Relaxed surfaces of Ga3Te2Se (Cmcm)

Miller indices refer to the conventional cell with roughly a = 11.9 Å, b = 6.9 Å, c = 16.7 Å. A slab's termination, or an adsorbate's site, needn't be the most stable one. Unless it was free, the lattice is the bulk crystal's, which may come from another functional.

A (001) slab (12 Ga, 4 Se and 8 Te atoms), relaxed in r2SCAN+rVV10:
24
Lattice="6.8726 0 0 3.4363 5.9531 0 0 0 27.4986" pbc="T T F"
Te 1.17 1.984 7.121
Te 4.606 3.969 7.121
Se 4.604 0 7.203
Ga 6.779 0 8.368
Ga 3.519 1.886 8.37
Ga 6.955 4.067 8.37
Ga 6.778 0 10.796
Ga 3.521 1.886 10.799
Ga 6.957 4.067 10.799
Se 4.604 0 11.969
Te 1.171 1.979 12.044
Te 4.608 3.974 12.044
Se 2.269 0 15.53
Te 5.701 1.979 15.455
Te 9.137 3.974 15.455
Ga 0.095 0 16.703
Ga 3.352 1.886 16.7
Ga 6.788 4.067 16.7
Ga 0.093 0 19.131
Ga 3.354 1.886 19.129
Ga 6.79 4.067 19.129
Se 2.269 0 20.295
Te 5.703 1.984 20.378
Te 9.139 3.969 20.378
